Relaxed structures from a DFT study of Ir(CH3C(O)CC(CH3)O) adsorbed on Ir(111)

They can include metastable forms and reference structures, such as a clean host or a free molecule. Learned potentials proposed many of the starting structures, and made any amorphous part.

A slab (C5H6Ir97O2), relaxed in rev-vdW-DF2 with the first 64 atoms held:
110
Lattice="10.9144 0 0 -5.4572 9.4522 0 0 0 30" pbc="T T F"
Ir 1.364 0.788 6
Ir 4.093 0.788 6
Ir 6.822 0.788 6
Ir 9.55 0.788 6
Ir 0 3.151 6
Ir 2.729 3.151 6
Ir 5.457 3.151 6
Ir 8.186 3.151 6
Ir -1.364 5.514 6
Ir 1.364 5.514 6
Ir 4.093 5.514 6
Ir 6.822 5.514 6
Ir -2.729 7.877 6
Ir 0 7.877 6
Ir 2.729 7.877 6
Ir 5.457 7.877 6
Ir 0 0 8.228
Ir 2.729 0 8.228
Ir 5.457 0 8.228
Ir 8.186 0 8.228
Ir -1.364 2.363 8.228
Ir 1.364 2.363 8.228
Ir 4.093 2.363 8.228
Ir 6.822 2.363 8.228
Ir -2.729 4.726 8.228
Ir 0 4.726 8.228
Ir 2.729 4.726 8.228
Ir 5.457 4.726 8.228
Ir -4.093 7.089 8.228
Ir -1.364 7.089 8.228
Ir 1.364 7.089 8.228
Ir 4.093 7.089 8.228
Ir 0 1.575 10.456
Ir 2.729 1.575 10.456
Ir 5.457 1.575 10.456
Ir 8.186 1.575 10.456
Ir -1.364 3.938 10.456
Ir 1.364 3.938 10.456
Ir 4.093 3.938 10.456
Ir 6.822 3.938 10.456
Ir -2.729 6.301 10.456
Ir 0 6.301 10.456
Ir 2.729 6.301 10.456
Ir 5.457 6.301 10.456
Ir -4.093 8.665 10.456
Ir -1.364 8.665 10.456
Ir 1.364 8.665 10.456
Ir 4.093 8.665 10.456
Ir 1.364 0.788 12.684
Ir 4.093 0.788 12.684
Ir 6.822 0.788 12.684
Ir 9.55 0.788 12.684
Ir 0 3.151 12.684
Ir 2.729 3.151 12.684
Ir 5.457 3.151 12.684
Ir 8.186 3.151 12.684
Ir -1.364 5.514 12.684
Ir 1.364 5.514 12.684
Ir 4.093 5.514 12.684
Ir 6.822 5.514 12.684
Ir -2.729 7.877 12.684
Ir 0 7.877 12.684
Ir 2.729 7.877 12.684
Ir 5.457 7.877 12.684
Ir 2.735 0.013 14.903
Ir 5.46 0.009 14.898
Ir 1.378 2.357 14.918
Ir 4.101 2.384 14.931
Ir 6.818 2.372 14.916
Ir 9.543 2.359 14.897
Ir 0 4.717 14.894
Ir 2.737 4.736 14.92
Ir 5.465 4.728 14.91
Ir 8.18 4.71 14.894
Ir -4.087 7.087 14.881
Ir -1.362 7.089 14.886
Ir 1.373 7.091 14.907
Ir 4.089 7.078 14.896
Ir 2.73 9.448 14.908
Ir 5.449 9.443 14.905
Ir 2.703 1.546 17.135
Ir -0.018 1.552 17.078
Ir 8.213 1.551 17.086
Ir -1.364 3.926 17.079
Ir 1.317 3.917 17.075
Ir -2.704 6.297 17.063
Ir 0 6.292 17.072
Ir 5.583 6.32 17.072
Ir -4.084 8.645 17.056
Ir -1.35 8.629 17.066
Ir 4.095 8.637 17.11
Ir 1.359 8.659 17.08
Ir 5.478 1.546 17.153
Ir 4.083 3.898 17.231
Ir 6.858 3.933 17.233
Ir 2.63 6.256 17.183
C 4.96 2.715 18.79
Ir 4.259 5.889 19.026
O 2.913 1.579 19.209
C 6.062 3.601 19.304
C 3.963 2.127 19.672
H 7.53 2.083 19.783
O 5.512 4.726 19.931
C 7.171 3.044 20.182
H 8.017 3.744 20.216
C 4.12 2.094 21.16
H 6.806 2.895 21.212
H 4.926 1.39 21.422
H 4.407 3.084 21.54
H 3.186 1.757 21.624

A slab (C5H6Ir97O2), relaxed in rev-vdW-DF2 with the first 64 atoms held:
110
Lattice="10.9144 0 0 -5.4572 9.4522 0 0 0 30" pbc="T T F"
Ir 1.364 0.788 6
Ir 4.093 0.788 6
Ir 6.822 0.788 6
Ir 9.55 0.788 6
Ir 0 3.151 6
Ir 2.729 3.151 6
Ir 5.457 3.151 6
Ir 8.186 3.151 6
Ir -1.364 5.514 6
Ir 1.364 5.514 6
Ir 4.093 5.514 6
Ir 6.822 5.514 6
Ir -2.729 7.877 6
Ir 0 7.877 6
Ir 2.729 7.877 6
Ir 5.457 7.877 6
Ir 0 0 8.228
Ir 2.729 0 8.228
Ir 5.457 0 8.228
Ir 8.186 0 8.228
Ir -1.364 2.363 8.228
Ir 1.364 2.363 8.228
Ir 4.093 2.363 8.228
Ir 6.822 2.363 8.228
Ir -2.729 4.726 8.228
Ir 0 4.726 8.228
Ir 2.729 4.726 8.228
Ir 5.457 4.726 8.228
Ir -4.093 7.089 8.228
Ir -1.364 7.089 8.228
Ir 1.364 7.089 8.228
Ir 4.093 7.089 8.228
Ir 0 1.575 10.456
Ir 2.729 1.575 10.456
Ir 5.457 1.575 10.456
Ir 8.186 1.575 10.456
Ir -1.364 3.938 10.456
Ir 1.364 3.938 10.456
Ir 4.093 3.938 10.456
Ir 6.822 3.938 10.456
Ir -2.729 6.301 10.456
Ir 0 6.301 10.456
Ir 2.729 6.301 10.456
Ir 5.457 6.301 10.456
Ir -4.093 8.665 10.456
Ir -1.364 8.665 10.456
Ir 1.364 8.665 10.456
Ir 4.093 8.665 10.456
Ir 1.364 0.788 12.684
Ir 4.093 0.788 12.684
Ir 6.822 0.788 12.684
Ir 9.55 0.788 12.684
Ir 0 3.151 12.684
Ir 2.729 3.151 12.684
Ir 5.457 3.151 12.684
Ir 8.186 3.151 12.684
Ir -1.364 5.514 12.684
Ir 1.364 5.514 12.684
Ir 4.093 5.514 12.684
Ir 6.822 5.514 12.684
Ir -2.729 7.877 12.684
Ir 0 7.877 12.684
Ir 2.729 7.877 12.684
Ir 5.457 7.877 12.684
Ir -0.002 0.01 14.909
Ir 8.192 0.006 14.906
Ir 6.845 2.348 14.916
Ir 9.544 2.346 14.933
Ir 1.347 2.352 14.929
Ir 4.101 2.363 14.9
Ir 0.003 4.715 14.906
Ir 2.731 4.726 14.887
Ir 5.463 4.716 14.903
Ir 8.19 4.712 14.891
Ir -1.355 7.081 14.896
Ir 1.376 7.087 14.91
Ir 4.094 7.086 14.909
Ir 6.824 7.081 14.896
Ir 0.013 9.447 14.895
Ir -2.728 9.451 14.893
Ir 0.019 1.564 17.14
Ir 2.758 1.57 17.073
Ir 5.454 1.573 17.064
Ir 4.088 3.946 17.081
Ir 6.838 3.927 17.086
Ir -1.366 3.952 17.08
Ir 1.389 3.958 17.075
Ir -2.713 6.289 17.078
Ir -0.008 6.274 17.093
Ir 5.497 6.256 17.09
Ir -4.059 8.642 17.065
Ir 4.172 8.6 17.07
Ir -1.364 8.658 17.069
Ir 1.302 8.65 17.087
Ir 2.745 6.314 17.22
Ir 8.177 1.564 17.29
Ir 2.745 8.119 19.112
C 8.455 0.91 19.234
O -0.128 1.505 19.195
H 5.719 1.511 19.535
C 9.741 1.232 19.86
C 7.424 0.332 20.13
C 6.026 0.808 20.327
H -0.139 9.421 20.371
O 2.448 8.864 20.985
H 5.986 1.345 21.291
C 9.904 1.38 21.347
H -0.145 2.023 21.545
H 10.073 0.395 21.804
H 9.003 1.804 21.81

A slab (C5H6Ir97O2), relaxed in rev-vdW-DF2 with the first 64 atoms held:
110
Lattice="10.9144 0 0 -5.4572 9.4522 0 0 0 30" pbc="T T F"
Ir 1.364 0.788 6
Ir 4.093 0.788 6
Ir 6.822 0.788 6
Ir 9.55 0.788 6
Ir 0 3.151 6
Ir 2.729 3.151 6
Ir 5.457 3.151 6
Ir 8.186 3.151 6
Ir -1.364 5.514 6
Ir 1.364 5.514 6
Ir 4.093 5.514 6
Ir 6.822 5.514 6
Ir -2.729 7.877 6
Ir 0 7.877 6
Ir 2.729 7.877 6
Ir 5.457 7.877 6
Ir 0 0 8.228
Ir 2.729 0 8.228
Ir 5.457 0 8.228
Ir 8.186 0 8.228
Ir -1.364 2.363 8.228
Ir 1.364 2.363 8.228
Ir 4.093 2.363 8.228
Ir 6.822 2.363 8.228
Ir -2.729 4.726 8.228
Ir 0 4.726 8.228
Ir 2.729 4.726 8.228
Ir 5.457 4.726 8.228
Ir -4.093 7.089 8.228
Ir -1.364 7.089 8.228
Ir 1.364 7.089 8.228
Ir 4.093 7.089 8.228
Ir 0 1.575 10.456
Ir 2.729 1.575 10.456
Ir 5.457 1.575 10.456
Ir 8.186 1.575 10.456
Ir -1.364 3.938 10.456
Ir 1.364 3.938 10.456
Ir 4.093 3.938 10.456
Ir 6.822 3.938 10.456
Ir -2.729 6.301 10.456
Ir 0 6.301 10.456
Ir 2.729 6.301 10.456
Ir 5.457 6.301 10.456
Ir -4.093 8.665 10.456
Ir -1.364 8.665 10.456
Ir 1.364 8.665 10.456
Ir 4.093 8.665 10.456
Ir 1.364 0.788 12.684
Ir 4.093 0.788 12.684
Ir 6.822 0.788 12.684
Ir 9.55 0.788 12.684
Ir 0 3.151 12.684
Ir 2.729 3.151 12.684
Ir 5.457 3.151 12.684
Ir 8.186 3.151 12.684
Ir -1.364 5.514 12.684
Ir 1.364 5.514 12.684
Ir 4.093 5.514 12.684
Ir 6.822 5.514 12.684
Ir -2.729 7.877 12.684
Ir 0 7.877 12.684
Ir 2.729 7.877 12.684
Ir 5.457 7.877 12.684
Ir 0.003 -0.001 14.886
Ir 2.738 0.001 14.907
Ir -1.358 2.375 14.903
Ir 1.367 2.372 14.897
Ir 4.094 2.358 14.908
Ir 6.814 2.354 14.905
Ir -2.715 4.72 14.918
Ir 0.008 4.747 14.931
Ir 2.725 4.735 14.916
Ir 5.451 4.721 14.897
Ir -1.356 7.099 14.92
Ir 1.372 7.091 14.91
Ir 4.087 7.073 14.894
Ir 6.821 7.08 14.894
Ir -0.004 9.44 14.897
Ir 2.735 9.45 14.881
Ir 0.014 1.54 17.066
Ir 5.459 1.548 17.11
Ir 2.724 1.57 17.08
Ir 8.195 1.555 17.056
Ir -1.39 3.909 17.135
Ir 4.12 3.914 17.085
Ir 6.804 3.915 17.078
Ir -2.776 6.28 17.075
Ir 5.458 6.289 17.079
Ir -4.093 8.655 17.072
Ir 1.491 8.683 17.073
Ir 4.117 8.659 17.063
Ir 1.385 3.909 17.152
Ir -0.01 6.26 17.231
Ir 2.765 6.296 17.233
Ir -1.463 8.62 17.183
C 0.866 5.079 18.79
Ir 0.164 8.25 19.025
O -1.179 3.939 19.209
C 1.968 5.964 19.303
C -0.127 4.486 19.672
H 3.436 4.444 19.782
O 1.418 7.088 19.932
C 3.078 5.405 20.18
H 3.924 6.105 20.216
C 0.033 4.447 21.159
H 2.712 5.256 21.21
H 0.845 3.748 21.416
H 0.311 5.437 21.547
H -0.897 4.098 21.622

A slab (C5H6Ir97O2), relaxed in rev-vdW-DF2 with the first 64 atoms held:
110
Lattice="10.9144 0 0 -5.4572 9.4522 0 0 0 30" pbc="T T F"
Ir 1.364 0.788 6
Ir 4.093 0.788 6
Ir 6.822 0.788 6
Ir 9.55 0.788 6
Ir 0 3.151 6
Ir 2.729 3.151 6
Ir 5.457 3.151 6
Ir 8.186 3.151 6
Ir -1.364 5.514 6
Ir 1.364 5.514 6
Ir 4.093 5.514 6
Ir 6.822 5.514 6
Ir -2.729 7.877 6
Ir 0 7.877 6
Ir 2.729 7.877 6
Ir 5.457 7.877 6
Ir 0 0 8.228
Ir 2.729 0 8.228
Ir 5.457 0 8.228
Ir 8.186 0 8.228
Ir -1.364 2.363 8.228
Ir 1.364 2.363 8.228
Ir 4.093 2.363 8.228
Ir 6.822 2.363 8.228
Ir -2.729 4.726 8.228
Ir 0 4.726 8.228
Ir 2.729 4.726 8.228
Ir 5.457 4.726 8.228
Ir -4.093 7.089 8.228
Ir -1.364 7.089 8.228
Ir 1.364 7.089 8.228
Ir 4.093 7.089 8.228
Ir 0 1.575 10.456
Ir 2.729 1.575 10.456
Ir 5.457 1.575 10.456
Ir 8.186 1.575 10.456
Ir -1.364 3.938 10.456
Ir 1.364 3.938 10.456
Ir 4.093 3.938 10.456
Ir 6.822 3.938 10.456
Ir -2.729 6.301 10.456
Ir 0 6.301 10.456
Ir 2.729 6.301 10.456
Ir 5.457 6.301 10.456
Ir -4.093 8.665 10.456
Ir -1.364 8.665 10.456
Ir 1.364 8.665 10.456
Ir 4.093 8.665 10.456
Ir 1.364 0.788 12.684
Ir 4.093 0.788 12.684
Ir 6.822 0.788 12.684
Ir 9.55 0.788 12.684
Ir 0 3.151 12.684
Ir 2.729 3.151 12.684
Ir 5.457 3.151 12.684
Ir 8.186 3.151 12.684
Ir -1.364 5.514 12.684
Ir 1.364 5.514 12.684
Ir 4.093 5.514 12.684
Ir 6.822 5.514 12.684
Ir -2.729 7.877 12.684
Ir 0 7.877 12.684
Ir 2.729 7.877 12.684
Ir 5.457 7.877 12.684
Ir 2.725 0.001 14.933
Ir -1.354 2.35 14.902
Ir 4.071 2.343 14.915
Ir 6.819 2.347 14.899
Ir 1.368 2.351 14.92
Ir -2.728 4.724 14.887
Ir 0.004 4.729 14.892
Ir 2.733 4.726 14.896
Ir 5.452 4.72 14.891
Ir -4.094 7.092 14.897
Ir -1.356 7.102 14.917
Ir 1.371 7.094 14.897
Ir 4.098 7.097 14.909
Ir -0.015 9.441 14.933
Ir 2.744 9.445 14.909
Ir 5.457 9.447 14.886
Ir 5.482 1.588 17.078
Ir 8.169 1.587 17.08
Ir -0.021 1.671 17.091
Ir 4.103 3.937 17.077
Ir 6.824 3.93 17.079
Ir -1.367 3.952 17.069
Ir 1.37 3.971 17.073
Ir -2.727 6.265 17.064
Ir 0.025 6.289 17.078
Ir 2.741 6.311 17.088
Ir 5.466 6.252 17.082
Ir -4.059 8.559 17.078
Ir 1.398 8.655 17.089
Ir 2.745 1.602 17.24
Ir 4.079 8.64 17.214
Ir -1.351 8.659 17.15
Ir 0.206 0.108 19.017
C 2.349 1.09 19.195
O -1.578 8.698 19.211
C 3.094 0.036 19.84
H 1.682 4.102 19.821
C 1.645 2.002 20.113
O 0.536 1.538 20.541
C 2.097 3.353 20.524
H 3.191 3.44 20.472
C -2.332 9.305 21.335
H 1.713 3.588 21.527
H -2.139 8.25 21.568
H 3.962 0.444 21.745
H 2.2 0.179 21.822

A slab (C5H6Ir97O2), relaxed in rev-vdW-DF2 with the first 64 atoms held:
110
Lattice="10.9144 0 0 -5.4572 9.4522 0 0 0 30" pbc="T T F"
Ir 1.364 0.788 6
Ir 4.093 0.788 6
Ir 6.822 0.788 6
Ir 9.55 0.788 6
Ir 0 3.151 6
Ir 2.729 3.151 6
Ir 5.457 3.151 6
Ir 8.186 3.151 6
Ir -1.364 5.514 6
Ir 1.364 5.514 6
Ir 4.093 5.514 6
Ir 6.822 5.514 6
Ir -2.729 7.877 6
Ir 0 7.877 6
Ir 2.729 7.877 6
Ir 5.457 7.877 6
Ir 0 0 8.228
Ir 2.729 0 8.228
Ir 5.457 0 8.228
Ir 8.186 0 8.228
Ir -1.364 2.363 8.228
Ir 1.364 2.363 8.228
Ir 4.093 2.363 8.228
Ir 6.822 2.363 8.228
Ir -2.729 4.726 8.228
Ir 0 4.726 8.228
Ir 2.729 4.726 8.228
Ir 5.457 4.726 8.228
Ir -4.093 7.089 8.228
Ir -1.364 7.089 8.228
Ir 1.364 7.089 8.228
Ir 4.093 7.089 8.228
Ir 0 1.575 10.456
Ir 2.729 1.575 10.456
Ir 5.457 1.575 10.456
Ir 8.186 1.575 10.456
Ir -1.364 3.938 10.456
Ir 1.364 3.938 10.456
Ir 4.093 3.938 10.456
Ir 6.822 3.938 10.456
Ir -2.729 6.301 10.456
Ir 0 6.301 10.456
Ir 2.729 6.301 10.456
Ir 5.457 6.301 10.456
Ir -4.093 8.665 10.456
Ir -1.364 8.665 10.456
Ir 1.364 8.665 10.456
Ir 4.093 8.665 10.456
Ir 1.364 0.788 12.684
Ir 4.093 0.788 12.684
Ir 6.822 0.788 12.684
Ir 9.55 0.788 12.684
Ir 0 3.151 12.684
Ir 2.729 3.151 12.684
Ir 5.457 3.151 12.684
Ir 8.186 3.151 12.684
Ir -1.364 5.514 12.684
Ir 1.364 5.514 12.684
Ir 4.093 5.514 12.684
Ir 6.822 5.514 12.684
Ir -2.729 7.877 12.684
Ir 0 7.877 12.684
Ir 2.729 7.877 12.684
Ir 5.457 7.877 12.684
Ir 0.013 0 14.894
Ir -1.351 2.368 14.899
Ir 1.374 2.358 14.91
Ir 4.09 2.355 14.905
Ir 6.821 2.36 14.888
Ir -2.709 4.739 14.905
Ir 0.008 4.734 14.91
Ir 2.735 4.72 14.891
Ir 5.461 4.727 14.894
Ir -4.072 7.097 14.906
Ir -1.354 7.088 14.916
Ir 1.355 7.084 14.906
Ir 4.1 7.087 14.9
Ir -2.733 9.449 14.916
Ir -0.019 9.438 14.919
Ir 2.727 9.447 14.895
Ir -0.002 1.576 17.076
Ir 5.518 1.598 17.062
Ir 8.206 1.57 17.081
Ir -1.351 3.908 17.086
Ir 1.391 3.936 17.09
Ir 6.832 3.929 17.073
Ir 4.112 3.951 17.083
Ir -2.778 6.208 17.124
Ir 2.752 6.297 17.085
Ir 5.467 6.287 17.08
Ir -4.145 8.664 17.141
Ir 1.408 8.671 17.076
Ir 4.093 8.659 17.076
Ir 2.747 1.619 17.221
Ir 0.115 6.249 17.198
Ir -1.37 8.743 17.158
C 3.169 0.346 18.776
Ir -1.372 7.083 19.018
C -3.477 8.968 19.302
H 0.64 1.192 19.671
C 4.201 0.382 19.849
O -3.156 7.783 19.818
H 4.896 2.395 19.85
C 0.922 0.229 20.123
O -0.763 8.737 20.248
H 5.487 9.048 20.213
C 4.54 1.64 20.57
H 3.621 2.054 21.02
H 1.322 0.409 21.137
H 5.296 1.457 21.343

A slab (C5H6Ir97O2), relaxed in rev-vdW-DF2 with the first 64 atoms held:
110
Lattice="10.9144 0 0 -5.4572 9.4522 0 0 0 30" pbc="T T F"
Ir 1.364 0.788 6
Ir 4.093 0.788 6
Ir 6.822 0.788 6
Ir 9.55 0.788 6
Ir 0 3.151 6
Ir 2.729 3.151 6
Ir 5.457 3.151 6
Ir 8.186 3.151 6
Ir -1.364 5.514 6
Ir 1.364 5.514 6
Ir 4.093 5.514 6
Ir 6.822 5.514 6
Ir -2.729 7.877 6
Ir 0 7.877 6
Ir 2.729 7.877 6
Ir 5.457 7.877 6
Ir 0 0 8.228
Ir 2.729 0 8.228
Ir 5.457 0 8.228
Ir 8.186 0 8.228
Ir -1.364 2.363 8.228
Ir 1.364 2.363 8.228
Ir 4.093 2.363 8.228
Ir 6.822 2.363 8.228
Ir -2.729 4.726 8.228
Ir 0 4.726 8.228
Ir 2.729 4.726 8.228
Ir 5.457 4.726 8.228
Ir -4.093 7.089 8.228
Ir -1.364 7.089 8.228
Ir 1.364 7.089 8.228
Ir 4.093 7.089 8.228
Ir 0 1.575 10.456
Ir 2.729 1.575 10.456
Ir 5.457 1.575 10.456
Ir 8.186 1.575 10.456
Ir -1.364 3.938 10.456
Ir 1.364 3.938 10.456
Ir 4.093 3.938 10.456
Ir 6.822 3.938 10.456
Ir -2.729 6.301 10.456
Ir 0 6.301 10.456
Ir 2.729 6.301 10.456
Ir 5.457 6.301 10.456
Ir -4.093 8.665 10.456
Ir -1.364 8.665 10.456
Ir 1.364 8.665 10.456
Ir 4.093 8.665 10.456
Ir 1.364 0.788 12.684
Ir 4.093 0.788 12.684
Ir 6.822 0.788 12.684
Ir 9.55 0.788 12.684
Ir 0 3.151 12.684
Ir 2.729 3.151 12.684
Ir 5.457 3.151 12.684
Ir 8.186 3.151 12.684
Ir -1.364 5.514 12.684
Ir 1.364 5.514 12.684
Ir 4.093 5.514 12.684
Ir 6.822 5.514 12.684
Ir -2.729 7.877 12.684
Ir 0 7.877 12.684
Ir 2.729 7.877 12.684
Ir 5.457 7.877 12.684
Ir 5.468 0.003 14.899
Ir 8.196 0.004 14.931
Ir 1.369 2.359 14.896
Ir 4.111 2.366 14.926
Ir 6.816 2.362 14.902
Ir 9.539 2.352 14.899
Ir -2.724 4.723 14.887
Ir 0.01 4.727 14.888
Ir 2.764 4.713 14.936
Ir 5.47 4.717 14.91
Ir -1.366 7.086 14.885
Ir 1.374 7.091 14.892
Ir 4.092 7.08 14.916
Ir 6.804 7.085 14.906
Ir -2.735 9.448 14.888
Ir 5.438 9.443 14.916
Ir 5.38 1.455 17.132
Ir -0.007 1.585 17.075
Ir 2.681 1.551 17.078
Ir 8.155 1.607 17.131
Ir -1.345 3.95 17.064
Ir 1.331 3.918 17.069
Ir 6.904 4.042 17.084
Ir -2.718 6.307 17.065
Ir 0.007 6.296 17.066
Ir -1.369 8.644 17.066
Ir 1.344 8.645 17.071
Ir -4.075 8.664 17.077
Ir 2.724 6.317 17.156
Ir 5.436 6.324 17.169
Ir 4.089 8.698 17.158
Ir 4.053 3.902 17.312
C 4.017 6.124 18.808
Ir 5.932 2.96 18.991
O 4.14 8.465 19.228
C 3.854 4.713 19.314
H 1.691 4.795 19.602
C 4.153 7.273 19.678
H 2.465 3.26 20.108
O 4.941 4.181 20.058
C 2.584 4.352 20.068
H 2.66 4.721 21.106
C 4.31 7.128 21.161
H 4.98 6.292 21.399
H 3.327 6.907 21.609
H 4.686 8.065 21.588
